Relaxed structures: Fm-3m Al(100) on Pm-3m Ba3SnO(100)

4 cells of Al(100) on 1 of Ba3SnO(100), with [01-1] along [010]; the film is strained by −3.3% and −3.3% in the plane and +3.9% along its normal. The learned potential PET-MAD placed the film on the substrate, for up to three pairs of terminations. DFT then relaxed up to 6 Å on each side of the interface, with the rest of the substrate held and the rest of the film rigid, and the same atoms of each slab alone.

The interface (24 Al, 9 Ba, 3 O and 3 Sn atoms), relaxed in r2SCAN+rVV10:
39
Lattice="5.4378 0 0 0 5.4378 0 0 0 40.96" pbc="T T F"
Ba 2.71 2.722 6.782
Sn 5.427 0.01 7.256
O 2.702 2.726 9.521
Ba 2.711 0.006 9.675
Ba 5.436 2.728 9.675
Sn 0 0 12.379
Ba 2.719 2.719 12.379
Ba 2.719 0 15.098
Ba 0 2.719 15.098
O 2.719 2.719 15.098
Ba 2.722 2.71 17.852
Sn 0.008 5.435 17.893
O 2.752 2.733 20.293
Ba 0.001 2.712 20.674
Ba 2.729 5.426 20.67
Al 1.382 1.349 23.847
Al 4.104 1.349 23.847
Al 1.382 4.071 23.847
Al 4.104 4.071 23.847
Al 0.025 2.71 25.872
Al 2.744 2.71 25.868
Al 0.025 5.429 25.86
Al 2.744 5.429 25.872
Al 4.106 1.349 27.956
Al 1.385 1.35 27.956
Al 1.384 4.071 27.956
Al 4.105 4.07 27.956
Al 0.026 2.71 30.005
Al 2.745 2.71 30.005
Al 0.026 5.429 30.005
Al 2.745 5.429 30.005
Al 1.383 1.349 32.08
Al 4.102 1.349 32.08
Al 1.383 4.068 32.08
Al 4.102 4.068 32.08
Al 0.025 2.707 34.159
Al 2.744 2.707 34.159
Al 0.025 5.426 34.159
Al 2.744 5.426 34.159

The slab of Pm-3m Ba3SnO(100) alone (9 Ba, 3 O and 3 Sn atoms), relaxed in r2SCAN+rVV10:
15
Lattice="5.4378 0 0 0 5.4378 0 0 0 26.88" pbc="T T F"
Ba 2.71 2.722 6.553
Sn 5.427 0.01 7.028
O 2.702 2.726 9.293
Ba 2.711 0.006 9.447
Ba 5.436 2.728 9.446
Sn 0 0 12.151
Ba 2.719 2.719 12.151
Ba 2.719 0 14.87
Ba 0 2.719 14.87
O 2.719 2.719 14.87
Ba 2.721 2.718 17.593
Sn 0.003 0.001 17.724
O 2.726 2.72 20.16
Ba 2.724 0.002 20.372
Ba 0.003 2.722 20.368

The strained slab of Fm-3m Al(100) alone (24 Al atoms), relaxed in r2SCAN+rVV10:
24
Lattice="5.4378 0 0 0 5.4378 0 0 0 24" pbc="T T F"
Al 4.117 1.347 6.832
Al 1.398 1.355 6.832
Al 1.389 4.074 6.832
Al 4.108 4.065 6.832
Al 0.034 2.71 8.889
Al 2.753 2.711 8.889
Al 0.034 5.429 8.889
Al 2.753 5.429 8.889
Al 1.394 1.351 10.953
Al 4.112 1.351 10.953
Al 1.394 4.07 10.953
Al 4.113 4.07 10.953
Al 0.035 2.711 13.03
Al 2.754 2.711 13.03
Al 0.035 5.43 13.03
Al 2.754 5.43 13.03
Al 1.392 1.35 15.105
Al 4.111 1.35 15.105
Al 1.392 4.069 15.105
Al 4.111 4.069 15.105
Al 0.034 2.708 17.185
Al 2.753 2.708 17.185
Al 0.034 5.427 17.185
Al 2.753 5.427 17.185

The interface (24 Al, 9 Ba, 3 O and 3 Sn atoms), relaxed in r2SCAN+rVV10:
39
Lattice="5.4378 0 0 0 5.4378 0 0 0 40.32" pbc="T T F"
Ba 5.429 2.716 6.776
Ba 2.715 5.43 6.77
O 2.716 2.717 6.948
Sn 5.433 5.436 9.315
Ba 2.713 2.712 9.504
Ba 2.719 0 12.23
Ba 0 2.719 12.23
O 2.719 2.719 12.23
Sn 0 0 14.949
Ba 2.719 2.719 14.949
O 2.728 2.703 17.612
Ba 0.003 2.717 17.662
Ba 2.721 5.432 17.662
Sn 5.432 5.428 20.321
Ba 2.734 2.688 20.435
Al 0.433 1.681 22.904
Al 3.722 4.976 22.913
Al 1.033 4.369 22.979
Al 3.246 2.164 23.46
Al 1.965 0.596 25.177
Al 4.72 0.69 25.232
Al 4.814 3.443 25.179
Al 2.034 3.376 25.39
Al 0.667 2.035 27.309
Al 3.403 2.006 27.331
Al 3.375 4.742 27.309
Al 0.645 4.764 27.323
Al 2.022 0.668 29.386
Al 4.741 0.668 29.386
Al 2.022 3.387 29.386
Al 4.741 3.387 29.386
Al 0.66 2.026 31.461
Al 3.379 2.026 31.461
Al 0.66 4.745 31.461
Al 3.379 4.745 31.461
Al 2.021 0.665 33.541
Al 4.74 0.665 33.541
Al 2.021 3.384 33.541
Al 4.74 3.384 33.541

The slab of Pm-3m Ba3SnO(100) alone (9 Ba, 3 O and 3 Sn atoms), relaxed in r2SCAN+rVV10:
15
Lattice="5.4378 0 0 0 5.4378 0 0 0 26.88" pbc="T T F"
Ba 5.429 2.716 6.549
Ba 2.715 5.43 6.543
O 2.716 2.717 6.721
Sn 5.433 5.436 9.088
Ba 2.713 2.712 9.277
Ba 2.719 0 12.003
Ba 0 2.719 12.003
O 2.719 2.719 12.003
Sn 0 0 14.722
Ba 2.719 2.719 14.722
Ba 2.719 0.001 17.465
Ba 0.001 2.721 17.465
O 2.72 2.719 17.526
Sn 0.001 0.001 19.778
Ba 2.721 2.718 20.291
